Relaxed structures: P63/mmc Ti3AlC2(0001) on F-43m AlSb(100)

14 cells of Ti3AlC2(0001) on 6 of AlSb(100), with [11-20] along [001]; the film is strained by +4.3% and −4.1% in the plane and +0.3% along its normal. The learned potential PET-MAD placed the film on the substrate, for up to three pairs of terminations. DFT then relaxed up to 6 Å on each side of the interface, with the rest of the substrate held and the rest of the film rigid, and the same atoms of each slab alone.

The interface (76 Al, 56 C, 48 Sb and 84 Ti atoms), relaxed in r2SCAN+rVV10:
264
Lattice="4.3594 4.3594 0 -13.0783 13.0783 0 0 0 53.76" pbc="T T F"
Sb -1.899 4.371 6.899
Sb 1.915 4.372 6.893
Sb -6.259 8.73 6.899
Sb -2.444 8.731 6.893
Sb -10.618 13.09 6.899
Sb -6.804 13.091 6.893
Al 0.007 0.039 7.631
Al -4.352 4.399 7.631
Al -8.712 8.758 7.631
Al -2.176 2.189 8.479
Al 2.196 2.194 8.479
Al -6.535 6.549 8.479
Al -2.163 6.553 8.479
Al -10.894 10.908 8.479
Al -6.523 10.913 8.479
Sb 0.01 2.143 10.071
Sb -4.349 6.503 10.071
Sb 0.01 6.577 10.077
Sb -8.709 10.862 10.071
Sb -4.35 10.936 10.077
Sb -8.709 15.296 10.077
Al 0 0 11.609
Al -4.359 4.359 11.609
Al 0 4.359 11.609
Al -8.719 8.719 11.609
Al -4.359 8.719 11.609
Al -8.719 13.078 11.609
Sb -2.18 4.359 13.15
Sb 2.18 4.359 13.15
Sb -6.539 8.719 13.15
Sb -2.18 8.719 13.15
Sb -10.899 13.078 13.15
Sb -6.539 13.078 13.15
Al -2.18 2.18 14.692
Al 2.18 2.18 14.692
Al -6.539 6.539 14.692
Al -2.18 6.539 14.692
Al -10.899 10.899 14.692
Al -6.539 10.899 14.692
Sb 0 2.18 16.233
Sb -4.359 6.539 16.233
Sb 0 6.539 16.233
Sb -8.719 10.899 16.233
Sb -4.359 10.899 16.233
Sb -8.719 15.258 16.233
Al 0 0 17.774
Al -4.359 4.359 17.774
Al 0 4.359 17.774
Al -8.719 8.719 17.774
Al -4.359 8.719 17.774
Al -8.719 13.078 17.774
Sb -2.18 4.359 19.316
Sb 2.18 4.359 19.316
Sb -6.539 8.719 19.316
Sb -2.18 8.719 19.316
Sb -10.899 13.078 19.316
Sb -6.539 13.078 19.316
Al -2.18 2.18 20.857
Al 2.18 2.18 20.857
Al -6.539 6.539 20.857
Al -2.18 6.539 20.857
Al -10.899 10.899 20.857
Al -6.539 10.899 20.857
Sb 0 2.18 22.398
Sb -4.359 6.539 22.398
Sb 0 6.539 22.398
Sb -8.719 10.899 22.398
Sb -4.359 10.899 22.398
Sb -8.719 15.258 22.398
Al 0 0 23.939
Al -4.359 4.359 23.939
Al 0 4.359 23.939
Al -8.719 8.719 23.939
Al -4.359 8.719 23.939
Al -8.719 13.078 23.939
Sb 2.163 4.13 25.341
Sb -10.905 13.164 25.363
Sb -2.202 8.432 25.542
Sb -6.509 8.981 25.535
Sb -6.591 12.89 25.532
Sb -2.102 4.473 25.55
Al -2.033 2.04 26.529
Al -6.364 6.521 26.495
Al -6.906 15.276 26.582
Al 2.095 2.104 27.027
Al -1.75 4.574 28.333
Sb -4.505 5.717 28.329
Al -2.092 7.742 28.345
Al -7.013 9.697 28.285
Sb -3.845 11.426 28.331
Al -6.555 12.548 28.282
Sb -0.12 1.827 28.382
Sb 0.465 6.486 28.377
Sb -9.417 10.94 28.438
Sb -8.834 15.602 28.401
Al -4.641 8.599 28.481
Ti -3.313 4.105 30.577
Ti 1.702 5.372 30.632
Ti -1.124 6.266 30.627
Ti -3.877 7.215 30.634
Ti -6.701 8.128 30.604
Ti -1.755 9.386 30.62
Ti -7.36 11.228 30.61
Ti -12.929 13.11 30.613
Ti -5.129 13.388 30.585
Ti -7.901 14.322 30.635
Ti -10.781 15.255 30.561
Ti -0.494 3.215 30.668
Ti -4.571 10.266 30.674
Ti -10.126 12.18 30.697
C 2.83 3.941 31.612
C 0.642 1.806 31.688
C -2.167 2.737 31.669
C 0.041 4.939 31.698
C -2.784 5.835 31.697
C -5.583 6.775 31.685
C -0.615 8.037 31.677
C -3.412 8.962 31.723
C -6.237 9.875 31.712
C -9.015 10.807 31.717
C -4.022 12.049 31.702
C -6.806 12.969 31.701
C -9.616 13.956 31.658
C -7.45 16.095 31.683
Ti -1.012 1.385 32.984
Ti 1.17 3.557 32.974
Ti -1.649 4.503 32.988
Ti -4.445 5.426 32.974
Ti 0.535 6.688 32.979
Ti -2.261 7.609 32.99
Ti -5.074 8.528 32.993
Ti -7.877 9.458 32.984
Ti -2.889 10.719 32.986
Ti -5.694 11.646 32.98
Ti -8.482 12.586 32.993
Ti -11.298 13.531 32.983
Ti -6.309 14.755 32.992
Ti -9.118 15.695 32.964
C -0.5 3.149 34.268
C -3.304 4.084 34.273
C 1.681 5.327 34.267
C -1.124 6.264 34.273
C -3.927 7.192 34.275
C -6.732 8.126 34.28
C -1.746 9.373 34.276
C -4.547 10.305 34.283
C -7.351 11.239 34.277
C -10.155 12.178 34.272
C -12.958 13.112 34.263
C -5.173 13.419 34.281
C -7.974 14.357 34.273
C -10.776 15.292 34.265
Ti 0.626 1.786 35.345
Ti -2.176 2.72 35.345
Ti 2.806 3.966 35.345
Ti 0.004 4.9 35.345
Ti -2.799 5.834 35.345
Ti -5.601 6.769 35.345
Ti -0.619 8.014 35.345
Ti -3.422 8.948 35.345
Ti -6.224 9.882 35.345
Ti -9.027 10.816 35.345
Ti -4.045 12.062 35.345
Ti -6.847 12.996 35.345
Ti -9.65 13.93 35.345
Ti -7.47 16.11 35.345
Al -1.044 1.356 37.633
Al 1.136 3.536 37.633
Al -1.667 4.47 37.633
Al -4.469 5.404 37.633
Al 0.513 6.65 37.633
Al -2.29 7.584 37.633
Al -5.092 8.518 37.633
Al -7.895 9.452 37.633
Al -2.912 10.698 37.633
Al -5.715 11.632 37.633
Al -8.518 12.566 37.633
Al -11.32 13.5 37.633
Al -6.338 14.746 37.633
Al -9.14 15.68 37.633
Ti 0.627 1.787 39.921
Ti -2.175 2.721 39.921
Ti 2.807 3.966 39.921
Ti 0.005 4.901 39.921
Ti -2.798 5.835 39.921
Ti -5.6 6.769 39.921
Ti -0.618 8.014 39.921
Ti -3.421 8.949 39.921
Ti -6.223 9.883 39.921
Ti -9.026 10.817 39.921
Ti -4.043 12.062 39.921
Ti -6.846 12.997 39.921
Ti -9.649 13.931 39.921
Ti -7.469 16.11 39.921
C -0.503 3.145 40.999
C -3.305 4.079 40.999
C 1.677 5.325 40.999
C -1.126 6.259 40.999
C -3.928 7.193 40.999
C -6.731 8.127 40.999
C -1.748 9.373 40.999
C -4.551 10.307 40.999
C -7.353 11.241 40.999
C -10.156 12.175 40.999
C -12.958 13.109 40.999
C -5.174 13.421 40.999
C -7.976 14.355 40.999
C -10.779 15.289 40.999
Ti -1.017 1.378 42.291
Ti 1.163 3.558 42.291
Ti -1.639 4.492 42.291
Ti -4.442 5.426 42.291
Ti 0.54 6.672 42.291
Ti -2.262 7.606 42.291
Ti -5.065 8.54 42.291
Ti -7.867 9.474 42.291
Ti -2.885 10.72 42.291
Ti -5.687 11.654 42.291
Ti -8.49 12.588 42.291
Ti -11.292 13.522 42.291
Ti -6.31 14.768 42.291
Ti -9.113 15.702 42.291
C 0.643 1.792 43.581
C -2.159 2.726 43.581
C 2.823 3.971 43.581
C 0.021 4.906 43.581
C -2.782 5.84 43.581
C -5.584 6.774 43.581
C -0.602 8.02 43.581
C -3.404 8.954 43.581
C -6.207 9.888 43.581
C -9.009 10.822 43.581
C -4.027 12.067 43.581
C -6.83 13.002 43.581
C -9.632 13.936 43.581
C -7.453 16.116 43.581
Ti -0.486 3.149 44.662
Ti -3.288 4.083 44.662
Ti 1.694 5.329 44.662
Ti -1.109 6.263 44.662
Ti -3.911 7.197 44.662
Ti -6.713 8.131 44.662
Ti -1.731 9.377 44.662
Ti -4.534 10.311 44.662
Ti -7.336 11.245 44.662
Ti -10.139 12.179 44.662
Ti -12.941 13.113 44.662
Ti -5.157 13.425 44.662
Ti -7.959 14.359 44.662
Ti -10.762 15.293 44.662
Al -0.964 1.431 46.901
Al 1.215 3.61 46.901
Al -1.587 4.544 46.901
Al -4.39 5.479 46.901
Al 0.593 6.724 46.901
Al -2.21 7.658 46.901
Al -5.012 8.592 46.901
Al -7.815 9.527 46.901
Al -2.833 10.772 46.901
Al -5.635 11.706 46.901
Al -8.438 12.641 46.901
Al -11.24 13.575 46.901
Al -6.258 14.82 46.901
Al -9.061 15.754 46.901

The strained slab of P63/mmc Ti3AlC2(0001) alone (28 Al, 56 C and 84 Ti atoms), relaxed in r2SCAN+rVV10:
168
Lattice="4.3594 4.3594 0 -13.0783 13.0783 0 0 0 30.24" pbc="T T F"
Ti -0.491 3.112 6.995
Ti -3.294 4.047 6.995
Ti 1.689 5.292 6.995
Ti -1.114 6.226 6.995
Ti -3.916 7.16 6.995
Ti -6.719 8.095 6.995
Ti -1.737 9.34 6.995
Ti -4.539 10.274 6.995
Ti -7.341 11.209 6.995
Ti -10.144 12.143 6.995
Ti -12.947 13.077 6.995
Ti -5.162 13.388 6.995
Ti -7.964 14.322 6.995
Ti -10.767 15.257 6.995
C 0.632 1.749 8.017
C -2.171 2.683 8.016
C 2.812 3.928 8.017
C 0.009 4.862 8.017
C -2.793 5.797 8.017
C -5.596 6.731 8.017
C -0.614 7.976 8.017
C -3.416 8.91 8.017
C -6.218 9.845 8.017
C -9.021 10.779 8.017
C -4.039 12.024 8.017
C -6.841 12.959 8.017
C -9.644 13.893 8.017
C -7.464 16.073 8.016
Ti -1.029 1.34 9.348
Ti 1.151 3.52 9.348
Ti -1.651 4.454 9.348
Ti -4.454 5.388 9.349
Ti 0.528 6.634 9.348
Ti -2.274 7.568 9.348
Ti -5.077 8.502 9.348
Ti -7.879 9.436 9.348
Ti -2.897 10.682 9.348
Ti -5.7 11.616 9.348
Ti -8.502 12.55 9.348
Ti -11.305 13.484 9.348
Ti -6.322 14.73 9.348
Ti -9.125 15.664 9.348
C -0.512 3.108 10.628
C -3.314 4.042 10.628
C 1.668 5.288 10.628
C -1.134 6.222 10.628
C -3.937 7.156 10.628
C -6.739 8.09 10.628
C -1.757 9.336 10.628
C -4.56 10.27 10.628
C -7.362 11.204 10.628
C -10.165 12.138 10.628
C -12.967 13.073 10.628
C -5.182 13.384 10.628
C -7.985 14.318 10.628
C -10.787 15.252 10.628
Ti 0.615 1.748 11.7
Ti -2.187 2.682 11.7
Ti 2.795 3.927 11.7
Ti -0.008 4.861 11.7
Ti -2.81 5.795 11.7
Ti -5.613 6.73 11.7
Ti -0.631 7.975 11.7
Ti -3.433 8.909 11.7
Ti -6.236 9.844 11.7
Ti -9.038 10.778 11.7
Ti -4.056 12.023 11.7
Ti -6.858 12.957 11.7
Ti -9.661 13.892 11.7
Ti -7.481 16.071 11.7
Al -1.056 1.317 13.988
Al 1.124 3.497 13.988
Al -1.678 4.431 13.988
Al -4.481 5.365 13.988
Al 0.502 6.611 13.988
Al -2.301 7.545 13.988
Al -5.104 8.479 13.988
Al -7.906 9.413 13.988
Al -2.924 10.659 13.988
Al -5.726 11.593 13.988
Al -8.529 12.527 13.988
Al -11.331 13.461 13.988
Al -6.349 14.707 13.988
Al -9.152 15.641 13.988
Ti 0.616 1.748 16.276
Ti -2.187 2.682 16.276
Ti 2.796 3.927 16.276
Ti -0.007 4.862 16.276
Ti -2.809 5.796 16.276
Ti -5.612 6.73 16.276
Ti -0.63 7.976 16.276
Ti -3.432 8.91 16.276
Ti -6.235 9.844 16.276
Ti -9.037 10.778 16.276
Ti -4.055 12.024 16.276
Ti -6.857 12.958 16.276
Ti -9.66 13.892 16.276
Ti -7.48 16.072 16.276
C -0.514 3.106 17.355
C -3.317 4.04 17.355
C 1.666 5.286 17.355
C -1.137 6.22 17.355
C -3.939 7.154 17.355
C -6.742 8.088 17.355
C -1.76 9.334 17.355
C -4.562 10.268 17.355
C -7.365 11.202 17.355
C -10.167 12.136 17.355
C -12.97 13.071 17.355
C -5.185 13.382 17.355
C -7.987 14.316 17.355
C -10.79 15.25 17.355
Ti -1.028 1.339 18.647
Ti 1.152 3.519 18.647
Ti -1.651 4.453 18.647
Ti -4.453 5.387 18.647
Ti 0.529 6.633 18.647
Ti -2.273 7.567 18.647
Ti -5.076 8.501 18.647
Ti -7.878 9.435 18.647
Ti -2.896 10.681 18.647
Ti -5.699 11.615 18.647
Ti -8.501 12.549 18.647
Ti -11.304 13.483 18.647
Ti -6.321 14.729 18.647
Ti -9.124 15.663 18.647
C 0.632 1.753 19.936
C -2.17 2.687 19.936
C 2.812 3.933 19.936
C 0.01 4.867 19.936
C -2.793 5.801 19.936
C -5.596 6.735 19.936
C -0.613 7.981 19.936
C -3.416 8.915 19.936
C -6.218 9.849 19.936
C -9.021 10.783 19.936
C -4.039 12.029 19.936
C -6.841 12.963 19.936
C -9.644 13.897 19.936
C -7.464 16.077 19.936
Ti -0.497 3.11 21.017
Ti -3.3 4.044 21.017
Ti 1.683 5.29 21.017
Ti -1.12 6.224 21.017
Ti -3.922 7.158 21.017
Ti -6.725 8.092 21.017
Ti -1.743 9.338 21.017
Ti -4.545 10.272 21.017
Ti -7.348 11.206 21.017
Ti -10.15 12.14 21.017
Ti -12.953 13.074 21.017
Ti -5.168 13.386 21.017
Ti -7.97 14.32 21.017
Ti -10.773 15.254 21.017
Al -0.976 1.392 23.256
Al 1.204 3.571 23.256
Al -1.598 4.506 23.256
Al -4.401 5.44 23.256
Al 0.581 6.685 23.256
Al -2.221 7.62 23.256
Al -5.024 8.554 23.256
Al -7.826 9.488 23.256
Al -2.844 10.733 23.256
Al -5.647 11.668 23.256
Al -8.449 12.602 23.256
Al -11.252 13.536 23.256
Al -6.269 14.781 23.256
Al -9.072 15.716 23.256

The interface (76 Al, 56 C, 48 Sb and 84 Ti atoms), relaxed in r2SCAN+rVV10:
264
Lattice="4.3594 4.3594 0 -13.0783 13.0783 0 0 0 56" pbc="T T F"
Sb 2.084 4.363 6.953
Sb -2.275 8.722 6.953
Sb -6.635 13.082 6.953
Al 2.192 2.814 8.967
Al 2.196 5.917 8.961
Al -2.167 7.173 8.967
Al -2.163 10.276 8.961
Al -6.527 11.533 8.967
Al -6.522 14.636 8.961
Sb 0.013 2.181 10.363
Sb -4.346 6.54 10.363
Sb 0.017 6.556 10.356
Sb -8.706 10.9 10.363
Sb -4.342 10.915 10.356
Sb -8.702 15.274 10.356
Al -4.339 4.366 11.919
Al -0.022 4.369 11.908
Al -8.699 8.725 11.919
Al -4.381 8.729 11.908
Al -13.058 13.085 11.919
Al -8.74 13.088 11.908
Sb -2.18 4.359 13.447
Sb 2.18 4.359 13.447
Sb -6.539 8.719 13.447
Sb -2.18 8.719 13.447
Sb -10.899 13.078 13.447
Sb -6.539 13.078 13.447
Al -2.18 2.18 14.989
Al 2.18 2.18 14.989
Al -6.539 6.539 14.989
Al -2.18 6.539 14.989
Al -10.899 10.899 14.989
Al -6.539 10.899 14.989
Sb 0 2.18 16.53
Sb -4.359 6.539 16.53
Sb 0 6.539 16.53
Sb -8.719 10.899 16.53
Sb -4.359 10.899 16.53
Sb -8.719 15.258 16.53
Al 0 0 18.071
Al -4.359 4.359 18.071
Al 0 4.359 18.071
Al -8.719 8.719 18.071
Al -4.359 8.719 18.071
Al -8.719 13.078 18.071
Sb -2.18 4.359 19.613
Sb 2.18 4.359 19.613
Sb -6.539 8.719 19.613
Sb -2.18 8.719 19.613
Sb -10.899 13.078 19.613
Sb -6.539 13.078 19.613
Al -2.18 2.18 21.154
Al 2.18 2.18 21.154
Al -6.539 6.539 21.154
Al -2.18 6.539 21.154
Al -10.899 10.899 21.154
Al -6.539 10.899 21.154
Sb 0 2.18 22.695
Sb -4.359 6.539 22.695
Sb 0 6.539 22.695
Sb -8.719 10.899 22.695
Sb -4.359 10.899 22.695
Sb -8.719 15.258 22.695
Al 0 0 24.236
Al -4.359 4.359 24.236
Al 0 4.359 24.236
Al -8.719 8.719 24.236
Al -4.359 8.719 24.236
Al -8.719 13.078 24.236
Sb -2.18 4.359 25.778
Sb 2.18 4.359 25.778
Sb -6.539 8.719 25.778
Sb -2.18 8.719 25.778
Sb -10.899 13.078 25.778
Sb -6.539 13.078 25.778
Al -2.231 2.231 27.29
Al -2.251 6.494 27.322
Al -6.482 6.587 27.305
Al -6.584 10.846 27.293
Al -10.873 10.941 27.337
Al -10.814 15.202 27.295
Sb 0.021 2.198 28.697
Sb -4.354 10.876 28.71
Sb -0.072 6.551 28.824
Sb -8.696 10.824 28.922
Sb -8.665 15.234 28.91
Sb -4.383 6.566 28.972
Al 0.576 4.345 30.349
Al 3.759 4.465 30.365
Al -0.658 8.686 30.49
Al -3.71 8.862 30.451
Al -5.012 12.852 30.462
Al -8.018 12.98 30.5
Sb -6.572 8.785 30.603
Sb -2.145 4.02 30.714
Sb -10.913 13.256 30.712
Ti -4.539 7.008 32.75
Ti -8.481 10.399 32.744
Ti 2.663 2.939 32.79
Ti 1.788 5.732 32.758
Ti -1.351 6.332 32.776
Ti -7.61 7.62 32.843
Ti -2.276 9.169 32.816
Ti -5.388 9.797 32.835
Ti -6.355 12.632 32.838
Ti -7.259 15.399 32.776
Ti 0.55 0.776 32.874
Ti -0.442 3.607 32.891
Ti -3.551 4.22 32.933
Ti -9.435 13.248 32.924
C 0.39 6.854 33.842
C -2.735 7.479 33.806
C -9.879 11.529 33.844
C -8.635 16.52 33.847
C -0.863 1.896 33.863
C 1.364 4.082 33.883
C -4.915 5.352 33.903
C -5.827 8.127 33.899
C -3.647 10.295 33.883
C -6.775 10.927 33.852
C -4.574 13.128 33.891
C -7.672 13.754 33.922
C -1.766 4.72 33.96
C -10.804 14.368 33.951
Ti 0.93 2.424 35.194
Ti -2.192 3.033 35.196
Ti 3.101 4.593 35.174
Ti 0.001 5.223 35.191
Ti -3.129 5.855 35.186
Ti -6.245 6.464 35.181
Ti -0.952 8.018 35.184
Ti -4.062 8.636 35.176
Ti -7.172 9.27 35.182
Ti -4.99 11.449 35.186
Ti -8.098 12.063 35.186
Ti -11.219 12.685 35.196
Ti -5.917 14.249 35.174
Ti -9.036 14.881 35.195
C 0.513 0.754 36.472
C 2.697 2.936 36.475
C -0.417 3.557 36.479
C -3.538 4.181 36.473
C 1.761 5.736 36.471
C -1.352 6.362 36.471
C -4.47 6.983 36.474
C -7.584 7.606 36.474
C -2.292 9.159 36.466
C -5.401 9.785 36.47
C -8.513 10.408 36.473
C -6.334 12.587 36.471
C -9.447 13.209 36.476
C -7.266 15.39 36.477
Ti -0.844 1.882 37.547
Ti 1.335 4.062 37.547
Ti -1.779 4.685 37.547
Ti -4.892 5.308 37.547
Ti 0.401 6.864 37.547
Ti -2.713 7.487 37.547
Ti -5.827 8.11 37.547
Ti -3.647 10.29 37.547
Ti -6.761 10.912 37.547
Ti -9.875 11.535 37.547
Ti -4.581 13.092 37.547
Ti -7.695 13.715 37.547
Ti -10.809 14.338 37.547
Ti -8.629 16.517 37.547
Al 0.905 2.391 39.834
Al -2.209 3.014 39.834
Al 3.085 4.571 39.834
Al -0.029 5.194 39.834
Al -3.143 5.817 39.834
Al -6.257 6.439 39.834
Al -0.963 7.997 39.834
Al -4.077 8.619 39.834
Al -7.191 9.242 39.834
Al -5.011 11.422 39.834
Al -8.125 12.044 39.834
Al -11.239 12.667 39.834
Al -5.945 14.224 39.834
Al -9.059 14.847 39.834
Ti -0.844 1.883 42.122
Ti 1.336 4.063 42.122
Ti -1.778 4.686 42.122
Ti -4.892 5.308 42.122
Ti 0.402 6.865 42.122
Ti -2.712 7.488 42.122
Ti -5.826 8.111 42.122
Ti -3.646 10.291 42.122
Ti -6.76 10.913 42.122
Ti -9.874 11.536 42.122
Ti -4.581 13.093 42.122
Ti -7.695 13.716 42.122
Ti -10.808 14.339 42.122
Ti -8.629 16.518 42.122
C 0.514 0.753 43.201
C 2.694 2.933 43.201
C -0.42 3.556 43.201
C -3.534 4.178 43.201
C 1.76 5.735 43.201
C -1.354 6.358 43.201
C -4.468 6.981 43.201
C -7.582 7.604 43.201
C -2.288 9.161 43.201
C -5.402 9.783 43.201
C -8.516 10.406 43.201
C -6.336 12.586 43.201
C -9.45 13.209 43.201
C -7.27 15.388 43.201
Ti 0.927 2.419 44.493
Ti -2.187 3.042 44.493
Ti 3.107 4.599 44.493
Ti -0.007 5.222 44.493
Ti -3.121 5.844 44.493
Ti -6.235 6.467 44.493
Ti -0.941 8.024 44.493
Ti -4.055 8.647 44.493
Ti -7.169 9.27 44.493
Ti -4.989 11.449 44.493
Ti -8.103 12.072 44.493
Ti -11.217 12.695 44.493
Ti -5.923 14.252 44.493
Ti -9.037 14.875 44.493
C -0.839 1.899 45.783
C 1.341 4.079 45.783
C -1.773 4.702 45.783
C -4.887 5.325 45.783
C 0.407 6.882 45.783
C -2.707 7.504 45.783
C -5.821 8.127 45.783
C -3.641 10.307 45.783
C -6.755 10.93 45.783
C -9.869 11.553 45.783
C -4.576 13.109 45.783
C -7.689 13.732 45.783
C -10.803 14.355 45.783
C -8.624 16.535 45.783
Ti 0.518 0.77 46.864
Ti 2.698 2.95 46.864
Ti -0.416 3.573 46.864
Ti -3.53 4.195 46.864
Ti 1.764 5.752 46.864
Ti -1.35 6.375 46.864
Ti -4.464 6.998 46.864
Ti -7.578 7.621 46.864
Ti -2.284 9.178 46.864
Ti -5.398 9.8 46.864
Ti -8.512 10.423 46.864
Ti -6.332 12.603 46.864
Ti -9.446 13.226 46.864
Ti -7.266 15.405 46.864
Al 0.98 2.471 49.102
Al -2.134 3.094 49.102
Al 3.159 4.651 49.102
Al 0.045 5.274 49.102
Al -3.068 5.896 49.102
Al -6.182 6.519 49.102
Al -0.889 8.076 49.102
Al -4.003 8.699 49.102
Al -7.116 9.322 49.102
Al -4.937 11.502 49.102
Al -8.051 12.124 49.102
Al -11.165 12.747 49.102
Al -5.871 14.304 49.102
Al -8.985 14.927 49.102
